Relaxed point defects in CsTlBr4 (P21/c)

Each is one defect in a periodic cell, named by the atoms that it adds and removes. Nearby atoms may have rearranged, and its site needn't be the most stable one. Unless it was free, the lattice is the bulk crystal's, which may come from another functional.

One Tl vacancy (Br48Cs12Tl11, net moment 1 μB), relaxed in r2SCAN+rVV10:
71
Lattice="-8.1409 0 7.3999 -19.5052 0 -0.6414 -16.2818 -17.6968 14.7999" pbc="T T T"
Tl -18.714 -2.355 1.621
Tl -12.183 -2.21 1.732
Tl -5.761 -2.3 1.989
Br -18.732 -0.825 3.738
Br -12.228 -0.837 3.967
Br -5.811 -0.828 4.15
Cs -22.199 -2.383 4.707
Br -21.931 -6.186 4.772
Cs -15.528 -2.358 4.944
Br -15.695 -6.093 5.043
Br -9.077 -6.122 5.228
Cs -9.085 -2.387 5.195
Tl -13.194 -6.573 5.675
Br -19.009 -3.758 5.827
Br -25.301 -4.221 5.925
Tl -6.599 -6.6 5.969
Br -12.343 -4.215 6.324
Br -19.457 -6.151 6.442
Br -25.882 -0.907 7.128
Br -19.384 -0.609 7.37
Br -26.084 -8.004 7.525
Br -12.865 -0.851 7.542
Br -19.606 -8.429 7.596
Br -13.063 -7.997 7.86
Br -29.356 -2.771 8.319
Cs -29.422 -6.417 8.396
Cs -22.733 -6.497 8.496
Br -22.807 -2.781 8.486
Br -16.363 -2.828 8.654
Cs -16.404 -6.56 8.866
Br -26.006 -4.695 9.699
Br -19.494 -4.546 9.897
Br -29.96 -9.615 10.128
Br -13.073 -4.619 10.19
Br -23.783 -9.611 10.307
Br -17.155 -9.707 10.556
Br -20.299 -7.926 11.155
Br -30.771 -13.005 11.317
Br -24.244 -13.002 11.526
Br -13.656 -7.977 11.485
Br -17.789 -13.039 11.735
Br -27.487 -14.919 12.6
Cs -27.504 -11.206 12.573
Br -20.971 -14.903 12.836
Cs -21.022 -11.181 12.849
Br -14.488 -14.934 13.011
Cs -14.572 -11.238 13.054
Br -30.967 -9.725 13.652
Br -30.998 -16.817 13.836
Br -24.319 -9.686 13.872
Br -24.433 -16.817 14.05
Br -17.879 -9.665 14.091
Br -17.946 -16.838 14.278
Br -31.657 -13.5 15.127
Br -25.175 -13.454 15.314
Br -18.67 -13.472 15.534
Tl -37.333 -11.139 15.602
Tl -30.955 -11.118 15.854
Tl -24.329 -11.127 16.046
Cs -34.879 -15.4 16.145
Br -34.834 -11.711 16.209
Cs -28.407 -15.242 16.447
Cs -21.888 -15.343 16.59
Br -28.451 -11.584 16.555
Br -21.833 -11.62 16.72
Br -38.227 -16.839 17.191
Br -31.688 -16.84 17.395
Br -25.233 -16.833 17.585
Tl -38.135 -15.389 19.356
Tl -31.606 -15.388 19.555
Tl -25.132 -15.418 19.765
